Relaxed surfaces of Pt3O4 (Pm-3n)

Miller indices refer to the conventional cell with roughly a = 5.6 Å. A slab's termination, or an adsorbate's site, needn't be the most stable one. Unless it was free, the lattice is the bulk crystal's, which may come from another functional.

A (100) slab (32 O and 24 Pt atoms), relaxed in r2SCAN:
56
Lattice="5.5942 0 0 0 11.1884 0 0 0 25.4084" pbc="T T F"
Pt 1.527 8.391 8.114
Pt 4.067 8.391 8.114
O 1.384 6.495 8.298
O 4.21 6.495 8.298
O 1.384 10.287 8.298
O 4.21 10.287 8.298
Pt 2.797 0.461 8.626
Pt 2.797 5.133 8.626
O 1.357 1.661 8.732
O 4.237 1.661 8.732
O 1.357 3.934 8.732
O 4.237 3.934 8.732
Pt 0 6.679 9.738
Pt 0 10.103 9.738
Pt 0 1.518 10.096
Pt 0 4.076 10.096
O 1.424 6.955 11.104
O 4.17 6.955 11.104
O 1.424 9.828 11.104
O 4.17 9.828 11.104
Pt 2.797 0.057 11.365
Pt 2.797 5.537 11.365
O 1.373 1.407 11.539
O 4.221 1.407 11.539
O 1.373 4.187 11.539
O 4.221 4.187 11.539
Pt 1.389 8.391 12.463
Pt 4.205 8.391 12.463
Pt 1.389 2.797 12.945
Pt 4.205 2.797 12.945
O 1.373 7.001 13.869
O 4.221 7.001 13.869
O 1.373 9.781 13.869
O 4.221 9.781 13.869
Pt 2.797 5.651 14.043
Pt 2.797 11.131 14.043
O 1.424 1.361 14.305
O 4.17 1.361 14.305
O 1.424 4.234 14.305
O 4.17 4.234 14.305
Pt 0 7.113 15.312
Pt 0 9.67 15.312
Pt 0 1.085 15.67
Pt 0 4.509 15.67
O 1.357 7.255 16.676
O 4.237 7.255 16.676
O 1.357 9.528 16.676
O 4.237 9.528 16.676
Pt 2.797 6.055 16.782
Pt 2.797 10.727 16.782
O 1.384 0.901 17.111
O 4.21 0.901 17.111
O 1.384 4.693 17.111
O 4.21 4.693 17.111
Pt 1.527 2.797 17.295
Pt 4.067 2.797 17.295

A (100) slab (16 O and 12 Pt atoms), relaxed in r2SCAN with the first 14 atoms held:
28
Lattice="5.5942 0 0 0 5.5942 0 0 0 24.0098" pbc="T T F"
O 1.399 1.399 9.907
O 4.196 1.399 9.907
Pt 0 2.797 9.907
O 1.399 4.196 9.907
O 4.196 4.196 9.907
Pt 1.399 0 11.306
Pt 4.196 0 11.306
O 1.399 1.399 12.704
O 4.196 1.399 12.704
Pt 0 2.797 12.704
O 1.399 4.196 12.704
O 4.196 4.196 12.704
Pt 2.797 1.399 14.103
Pt 2.797 4.196 14.103
O 1.351 1.438 7.228
O 4.243 1.438 7.228
Pt 0 2.797 7.235
O 1.351 4.157 7.228
O 4.243 4.157 7.228
Pt 2.797 1.397 8.444
Pt 2.797 4.197 8.444
O 1.457 1.507 15.573
O 4.137 1.507 15.573
Pt 0 2.797 15.555
O 1.457 4.087 15.573
O 4.137 4.087 15.573
Pt 1.419 0 16.798
Pt 4.175 0 16.798

A (110) slab (24 O and 18 Pt atoms), relaxed in r2SCAN:
42
Lattice="5.5942 0 0 0 7.9114 0 0 0 26.0871" pbc="T T F"
O 1.399 5.934 7.204
O 4.196 5.934 7.204
Pt 2.797 4.999 8.084
Pt 0 6.868 8.084
O 1.41 0.008 9.035
O 4.185 0.008 9.035
O 1.387 3.947 9.035
O 4.207 3.947 9.035
Pt 1.399 1.978 9.111
Pt 4.196 1.978 9.111
Pt 0 4.912 10.089
Pt 2.797 6.955 10.089
O 1.399 1.978 11.09
O 4.196 1.978 11.09
O 1.399 5.934 11.065
O 4.196 5.934 11.065
Pt 2.797 0.976 12.047
Pt 0 2.979 12.047
O 1.399 0.001 13.044
O 4.196 0.001 13.044
O 1.399 3.955 13.044
O 4.196 3.955 13.044
Pt 1.399 5.934 13.044
Pt 4.196 5.934 13.044
Pt 0 0.976 14.04
Pt 2.797 2.979 14.04
O 1.399 1.978 14.997
O 4.196 1.978 14.997
O 1.399 5.934 15.022
O 4.196 5.934 15.022
Pt 2.797 4.912 15.999
Pt 0 6.955 15.999
Pt 1.399 1.978 16.976
Pt 4.196 1.978 16.976
O 1.387 0.008 17.053
O 4.207 0.008 17.053
O 1.41 3.947 17.053
O 4.185 3.947 17.053
Pt 0 4.999 18.003
Pt 2.797 6.868 18.003
O 1.399 5.934 18.883
O 4.196 5.934 18.883

A (210) slab (40 O and 30 Pt atoms), relaxed in r2SCAN with the first 28 atoms held:
70
Lattice="5.5942 0 0 0 12.509 0 0 0 27.9799" pbc="T T F"
Pt 0 2.502 12.114
O 1.399 5.629 12.114
O 4.196 5.629 12.114
O 1.399 11.884 12.114
O 4.196 11.884 12.114
Pt 2.797 4.378 12.739
Pt 1.399 7.505 12.739
Pt 4.196 7.505 12.739
Pt 2.797 10.633 12.739
Pt 0 0 13.364
O 1.399 3.127 13.364
O 4.196 3.127 13.364
O 1.399 9.382 13.364
O 4.196 9.382 13.364
O 1.399 0.625 14.615
O 4.196 0.625 14.615
O 1.399 6.88 14.615
O 4.196 6.88 14.615
Pt 0 10.007 14.615
Pt 1.399 2.502 15.241
Pt 4.196 2.502 15.241
Pt 2.797 5.629 15.241
Pt 2.797 11.884 15.241
O 1.399 4.378 15.866
O 4.196 4.378 15.866
Pt 0 7.505 15.866
O 1.399 10.633 15.866
O 4.196 10.633 15.866
O 1.464 9.302 7.32
O 4.13 9.302 7.32
Pt 2.797 8.018 7.864
Pt 0 9.878 8.347
O 1.445 6.829 8.505
O 4.15 6.829 8.505
O 1.349 4.276 9.64
O 4.245 4.276 9.64
Pt 0 7.395 9.602
O 1.393 10.654 9.591
O 4.202 10.654 9.591
Pt 1.393 0.008 10.256
Pt 4.201 0.008 10.256
Pt 2.797 3.26 10.254
Pt 2.797 9.418 10.288
O 1.403 1.904 10.821
O 4.191 1.904 10.821
Pt 0 4.982 10.838
O 1.375 8.144 10.874
O 4.219 8.144 10.874
O 1.4 1.817 17.14
O 4.194 1.817 17.14
Pt 0 5.129 17.098
O 1.355 8.105 17.143
O 4.239 8.105 17.143
Pt 2.797 0.542 17.7
Pt 2.797 6.913 17.69
Pt 1.403 9.97 17.71
Pt 4.191 9.97 17.71
O 1.386 11.806 18.342
O 4.208 11.806 18.342
O 1.35 5.816 18.415
O 4.244 5.816 18.415
Pt 0 2.032 18.574
Pt 1.525 4.155 19.348
Pt 4.069 4.155 19.348
Pt 0 12.109 19.744
O 1.367 2.385 20.058
O 4.227 2.385 20.058
Pt 2.797 1.101 20.54
O 1.441 12.319 20.937
O 4.153 12.319 20.937

A (320) slab (56 O and 42 Pt atoms), relaxed in r2SCAN with the first 46 atoms held:
98
Lattice="5.5942 0 0 0 20.1701 0 0 0 27.4082" pbc="T T F"
Pt 0 3.491 11.377
Pt 1.399 8.534 11.377
Pt 4.196 8.534 11.377
Pt 0 13.576 11.377
O 1.399 0.388 11.765
O 4.196 0.388 11.765
Pt 2.797 5.43 11.765
O 1.399 10.473 11.765
O 4.196 10.473 11.765
O 1.399 4.267 12.54
O 4.196 4.267 12.54
O 1.399 14.352 12.54
O 4.196 14.352 12.54
Pt 2.797 19.394 12.54
Pt 0 1.164 12.928
Pt 0 11.249 12.928
Pt 1.399 16.291 12.928
Pt 4.196 16.291 12.928
O 1.399 8.146 13.316
O 4.196 8.146 13.316
Pt 2.797 13.188 13.316
O 1.399 18.231 13.316
O 4.196 18.231 13.316
O 1.399 1.939 14.092
O 4.196 1.939 14.092
Pt 2.797 6.982 14.092
O 1.399 12.025 14.092
O 4.196 12.025 14.092
Pt 1.399 3.879 14.48
Pt 4.196 3.879 14.48
Pt 0 8.921 14.48
Pt 0 19.006 14.48
Pt 2.797 0.776 14.868
O 1.399 5.818 14.868
O 4.196 5.818 14.868
O 1.399 15.903 14.868
O 4.196 15.903 14.868
O 1.399 9.697 15.644
O 4.196 9.697 15.644
Pt 2.797 14.74 15.644
O 1.399 19.782 15.644
O 4.196 19.782 15.644
Pt 0 6.594 16.031
Pt 1.399 11.637 16.031
Pt 4.196 11.637 16.031
Pt 0 16.679 16.031
O 1.464 17.397 7.324
O 4.13 17.397 7.324
Pt 2.797 16.19 8.025
Pt 0 18.096 8.274
O 1.473 5.174 8.769
O 4.121 5.174 8.769
O 1.443 15.095 8.81
O 4.151 15.095 8.81
O 1.394 19.023 9.409
O 4.2 19.023 9.409
Pt 2.797 3.956 9.475
Pt 1.394 0.785 9.841
Pt 4.2 0.785 9.841
Pt 0 5.766 9.755
Pt 0 15.795 9.829
O 1.354 2.742 10.118
O 4.24 2.742 10.118
O 1.353 12.707 10.286
O 4.241 12.707 10.286
Pt 2.797 17.885 10.256
O 1.383 6.607 10.964
O 4.211 6.607 10.964
Pt 2.797 11.757 11.018
O 1.377 16.693 10.997
O 4.218 16.693 10.997
Pt 2.797 8.533 16.36
O 1.375 13.564 16.426
O 4.219 13.564 16.426
O 1.409 3.416 16.454
O 4.185 3.416 16.454
Pt 2.797 2.188 17.146
O 1.362 7.501 17.207
O 4.232 7.501 17.207
O 1.362 17.321 17.315
O 4.233 17.321 17.315
Pt 1.42 19.259 17.539
Pt 4.174 19.259 17.539
Pt 0 14.35 17.666
O 1.379 1.008 17.902
O 4.216 1.008 17.902
Pt 0 3.783 17.853
Pt 2.797 16.111 17.975
Pt 1.532 5.989 18.368
Pt 4.062 5.989 18.368
O 1.471 14.901 18.681
O 4.123 14.901 18.681
Pt 0 1.493 19.255
O 1.365 4.315 19.284
O 4.23 4.315 19.284
Pt 2.797 3.081 19.875
O 1.443 1.837 20.413
O 4.151 1.837 20.413
